Relaxed structures: Im-3m Nb(110) on F-43m GaAs(110)

6 cells of Nb(110) on 2 of GaAs(110), with [1-1-1] along [001]; the film is strained by −1.0% and −1.0% in the plane and +1.8% along its normal. The learned potential PET-MAD placed the film on the substrate, for up to three pairs of terminations. DFT then relaxed up to 6 Å on each side of the interface, with the rest of the substrate held and the rest of the film rigid, and the same atoms of each slab alone.

The interface (As24Ga24Nb30), relaxed in r2SCAN+rVV10:
78
Lattice="0 5.6497 0 -7.9899 0 0 0 0 48" pbc="T T F"
As -4.003 1.229 7.109
As -0.008 1.229 7.109
Ga -6 2.421 7.778
Ga -2.005 2.421 7.778
Ga -3.996 0.015 9.263
Ga -0.001 0.015 9.263
As -5.995 4.246 9.363
As -2 4.246 9.363
As -3.996 1.387 11.329
As -0.001 1.387 11.329
Ga -5.992 2.811 11.36
Ga -1.998 2.811 11.36
Ga -3.995 0 13.342
Ga 0 0 13.342
As -5.992 4.237 13.342
As -1.998 4.237 13.342
As -3.995 1.412 15.339
As 0 1.412 15.339
Ga -5.992 2.825 15.339
Ga -1.998 2.825 15.339
Ga -3.995 0 17.337
Ga 0 0 17.337
As -5.992 4.237 17.337
As -1.998 4.237 17.337
As -3.995 1.412 19.334
As 0 1.412 19.334
Ga -5.992 2.825 19.334
Ga -1.998 2.825 19.334
Ga -3.995 0 21.332
Ga 0 0 21.332
As -5.992 4.237 21.332
As -1.998 4.237 21.332
As -3.995 1.412 23.329
As 0 1.412 23.329
Ga -5.992 2.825 23.329
Ga -1.998 2.825 23.329
Ga -7.955 0.001 25.32
As -1.99 4.298 25.292
Ga -4.048 5.623 25.314
As -6.025 4.189 25.356
Ga -1.928 2.768 27.149
As -4.02 1.513 27.205
As -0.01 1.288 27.392
Ga -6.044 2.886 27.468
Ga -3.819 0.71 29.438
Ga -1.064 0.307 29.454
As -1.584 3.459 29.481
As -5.969 4.357 29.476
Nb -7.767 3.936 31.427
Nb -2.437 2.013 31.484
Nb -5.091 2.862 31.497
Nb -2.503 4.867 31.524
Nb -5.12 0.079 31.587
Nb -7.695 1.124 31.632
Nb -1.122 2.964 33.848
Nb -1.117 0.137 33.853
Nb -3.771 1.064 33.881
Nb -6.442 1.985 33.892
Nb -3.787 3.874 33.883
Nb -6.454 4.805 33.885
Nb -5.117 0.117 36.193
Nb -7.78 1.059 36.193
Nb -2.454 2.001 36.193
Nb -5.117 2.942 36.193
Nb -7.78 3.884 36.193
Nb -2.454 4.825 36.193
Nb -1.125 0.118 38.571
Nb -3.789 1.06 38.571
Nb -6.452 2.002 38.571
Nb -1.125 2.943 38.571
Nb -3.789 3.885 38.571
Nb -6.452 4.826 38.571
Nb -5.122 0.114 40.826
Nb -7.785 1.056 40.826
Nb -2.459 1.997 40.826
Nb -5.122 2.939 40.826
Nb -7.785 3.881 40.826
Nb -2.459 4.822 40.826

The strained slab of Im-3m Nb(110) alone (Nb30), relaxed in r2SCAN+rVV10:
30
Lattice="0 5.6497 0 -7.9899 0 0 0 0 22.4" pbc="T T F"
Nb -5.142 0.094 6.595
Nb -7.806 1.035 6.595
Nb -2.479 1.977 6.595
Nb -5.142 2.918 6.595
Nb -7.806 3.86 6.595
Nb -2.479 4.802 6.595
Nb -1.146 0.093 8.852
Nb -3.809 1.035 8.852
Nb -6.472 1.976 8.852
Nb -1.146 2.918 8.852
Nb -3.809 3.86 8.852
Nb -6.472 4.801 8.852
Nb -5.141 0.094 11.197
Nb -7.804 1.036 11.197
Nb -2.477 1.977 11.197
Nb -5.141 2.919 11.197
Nb -7.804 3.86 11.197
Nb -2.477 4.802 11.197
Nb -1.149 0.095 13.576
Nb -3.812 1.037 13.576
Nb -6.475 1.978 13.576
Nb -1.149 2.92 13.576
Nb -3.812 3.861 13.576
Nb -6.475 4.803 13.576
Nb -5.145 0.091 15.831
Nb -7.809 1.032 15.831
Nb -2.482 1.974 15.831
Nb -5.145 2.916 15.831
Nb -7.809 3.857 15.831
Nb -2.482 4.799 15.831
